Relaxed structures: Fm-3m Au(111) on P42/mnm ZnF2(100)

10 cells of Au(111) on 5 of ZnF2(100), with [21-3] along [012]; the film is strained by +2.2% and −1.9% in the plane and −0.2% along its normal. The learned potential PET-MAD placed the film on the substrate, for up to three pairs of terminations. DFT then relaxed up to 6 Å on each side of the interface, with the rest of the substrate held and the rest of the film rigid, and the same atoms of each slab alone.

The interface (Au50F80Zn40), relaxed in r2SCAN+rVV10:
170
Lattice="-6.264 4.683 0 -3.132 -9.3659 0 0 0 44.8" pbc="T T F"
F -3.135 -7.641 7.154
F -6.267 -2.958 7.154
F -3.135 -2.958 7.154
F -6.267 1.724 7.154
F -3.135 1.725 7.154
Zn -4.7 -7.06 8.127
Zn -7.832 -2.377 8.127
Zn -4.7 -2.377 8.127
Zn -1.568 -2.377 8.127
Zn -4.7 2.306 8.127
F -6.265 -5.996 9.004
F -3.133 -5.996 9.004
F -6.265 -1.313 9.004
F -3.133 -1.313 9.004
F -6.265 3.37 9.004
F -7.829 -3.709 9.617
F -4.697 -3.709 9.617
F -1.565 -3.709 9.617
F -4.697 0.973 9.617
F -1.565 0.973 9.617
Zn -3.131 -9.36 10.502
Zn -6.263 -4.677 10.502
Zn -3.131 -4.677 10.502
Zn -6.263 0.006 10.502
Zn -3.131 0.006 10.502
F -7.829 -5.619 11.406
F -4.696 -5.619 11.406
F -7.829 -0.936 11.406
F -4.696 -0.935 11.406
F -1.564 -0.935 11.406
F -3.132 -7.956 11.94
F -6.264 -3.273 11.94
F -3.132 -3.273 11.94
F -6.264 1.41 11.94
F -3.132 1.41 11.94
Zn -4.698 -7.024 12.847
Zn -7.83 -2.341 12.847
Zn -4.698 -2.341 12.847
Zn -1.566 -2.341 12.847
Zn -4.698 2.342 12.847
F -6.264 -6.101 13.77
F -3.132 -6.101 13.77
F -6.264 -1.418 13.77
F -3.132 -1.418 13.77
F -6.264 3.265 13.77
F -7.83 -3.76 14.265
F -4.698 -3.759 14.265
F -1.566 -3.76 14.265
F -4.698 0.924 14.265
F -1.566 0.924 14.265
Zn -6.264 -4.683 15.188
Zn -3.132 -4.683 15.188
Zn -6.264 0 15.188
Zn -3.132 0 15.188
Zn 0 0 15.188
F -7.83 -5.606 16.112
F -4.698 -5.606 16.112
F -7.83 -0.924 16.112
F -4.698 -0.923 16.112
F -1.566 -0.923 16.112
F -3.132 -7.948 16.606
F -6.264 -3.265 16.606
F -3.132 -3.265 16.606
F -6.264 1.418 16.606
F -3.132 1.418 16.606
Zn -4.698 -7.024 17.53
Zn -7.83 -2.341 17.53
Zn -4.698 -2.341 17.53
Zn -1.566 -2.341 17.53
Zn -4.698 2.342 17.53
F -6.264 -6.101 18.453
F -3.132 -6.101 18.453
F -6.264 -1.418 18.453
F -3.132 -1.418 18.453
F -6.264 3.265 18.453
F -7.83 -3.76 18.948
F -4.698 -3.759 18.948
F -1.566 -3.76 18.948
F -4.698 0.924 18.948
F -1.566 0.924 18.948
Zn -6.264 -4.683 19.871
Zn -3.132 -4.683 19.871
Zn -6.264 0 19.871
Zn -3.132 0 19.871
Zn 0 0 19.871
F -4.699 -5.645 20.748
F -7.83 -0.958 20.745
F -4.698 -0.956 20.748
F -1.565 -0.959 20.749
F -7.829 -5.645 20.752
F -3.131 -8 21.354
F -6.261 -3.309 21.353
F -3.134 -3.314 21.358
F -6.264 1.364 21.358
F -3.134 1.362 21.357
Zn -4.699 -7.02 22.212
Zn -7.827 -2.322 22.211
Zn -4.7 -2.313 22.218
Zn -1.566 -2.329 22.215
Zn -4.698 2.342 22.221
F -6.264 -5.997 23.024
F -3.138 -5.99 23.016
F -6.27 -1.294 23.029
F -3.126 -1.303 23.028
F -6.258 3.371 23.024
F -7.83 -3.575 23.781
F -4.704 -3.574 23.782
F -1.563 -3.575 23.799
F -4.692 1.103 23.819
F -1.568 1.104 23.799
Zn -6.264 -4.702 24.532
Zn -3.134 -4.694 24.525
Zn -6.259 4.664 24.537
Zn -6.264 -0.023 24.581
Zn -3.131 -0.04 24.577
F -7.822 -5.471 25.407
F -4.695 -5.475 25.398
F -4.704 -0.872 25.377
F -7.851 -0.827 25.387
F -1.546 -0.826 25.394
Au -4.327 -7.538 27.915
Au -7.783 -3.76 27.928
Au -2.772 -2.841 27.906
Au -5.592 -1.905 27.936
Au -3.394 -0.011 27.929
Au -6.219 0.915 27.878
Au -4.013 2.757 27.936
Au -2.159 -5.646 27.978
Au -4.981 -4.69 27.972
Au -0.568 -0.976 27.969
Au -2.686 -7.255 30.327
Au -5.5 -6.322 30.319
Au -8.312 -5.383 30.321
Au -3.303 -4.442 30.33
Au -6.129 -3.504 30.331
Au -1.114 -2.579 30.321
Au -3.925 -1.632 30.315
Au -6.738 -0.692 30.319
Au -1.742 0.235 30.329
Au -4.566 1.171 30.325
Au -3.215 -8.863 32.673
Au -3.842 -6.053 32.673
Au -6.661 -5.117 32.673
Au -1.649 -4.18 32.673
Au -4.468 -3.243 32.673
Au -7.287 -2.307 32.673
Au -2.276 -1.37 32.673
Au -5.095 -0.434 32.673
Au -2.902 1.44 32.673
Au -5.721 2.376 32.673
Au -4.366 -7.628 35.039
Au -2.174 -5.755 35.039
Au -4.993 -4.819 35.039
Au -7.811 -3.882 35.039
Au -2.8 -2.945 35.039
Au -5.619 -2.009 35.039
Au -0.608 -1.072 35.039
Au -3.427 -0.136 35.039
Au -6.245 0.801 35.039
Au -4.053 2.674 35.039
Au -2.698 -7.324 37.46
Au -5.516 -6.387 37.46
Au -8.335 -5.45 37.46
Au -3.324 -4.514 37.46
Au -6.143 -3.577 37.46
Au -1.131 -2.64 37.46
Au -3.95 -1.704 37.46
Au -6.769 -0.767 37.46
Au -1.758 0.169 37.46
Au -4.577 1.106 37.46

The strained slab of Fm-3m Au(111) alone (Au50), relaxed in r2SCAN+rVV10:
50
Lattice="-6.264 4.683 0 -3.132 -9.3659 0 0 0 23.04" pbc="T T F"
Au -4.324 -7.495 6.774
Au -2.133 -5.62 6.773
Au -4.952 -4.684 6.773
Au -7.772 -3.747 6.773
Au -2.76 -2.812 6.773
Au -5.579 -1.874 6.773
Au -0.567 -0.939 6.774
Au -3.385 -0.002 6.773
Au -6.203 0.936 6.773
Au -4.01 2.809 6.774
Au -2.67 -7.229 9.175
Au -5.489 -6.294 9.175
Au -8.308 -5.356 9.174
Au -3.297 -4.42 9.174
Au -6.116 -3.484 9.174
Au -1.104 -2.548 9.175
Au -3.924 -1.611 9.174
Au -6.742 -0.674 9.174
Au -1.731 0.262 9.175
Au -4.549 1.199 9.174
Au -3.207 -8.842 11.526
Au -3.834 -6.032 11.526
Au -6.653 -5.096 11.526
Au -1.641 -4.159 11.526
Au -4.46 -3.223 11.526
Au -7.279 -2.286 11.526
Au -2.268 -1.349 11.526
Au -5.087 -0.413 11.526
Au -2.894 1.46 11.526
Au -5.713 2.397 11.526
Au -4.358 -7.608 13.891
Au -2.166 -5.734 13.891
Au -4.985 -4.798 13.891
Au -7.803 -3.861 13.891
Au -2.792 -2.925 13.891
Au -5.611 -1.988 13.891
Au -0.6 -1.051 13.891
Au -3.419 -0.115 13.891
Au -6.237 0.822 13.891
Au -4.045 2.695 13.891
Au -2.69 -7.303 16.313
Au -5.508 -6.366 16.313
Au -8.327 -5.429 16.313
Au -3.316 -4.493 16.313
Au -6.135 -3.556 16.313
Au -1.124 -2.62 16.313
Au -3.942 -1.683 16.313
Au -6.761 -0.746 16.313
Au -1.75 0.19 16.313
Au -4.569 1.127 16.313
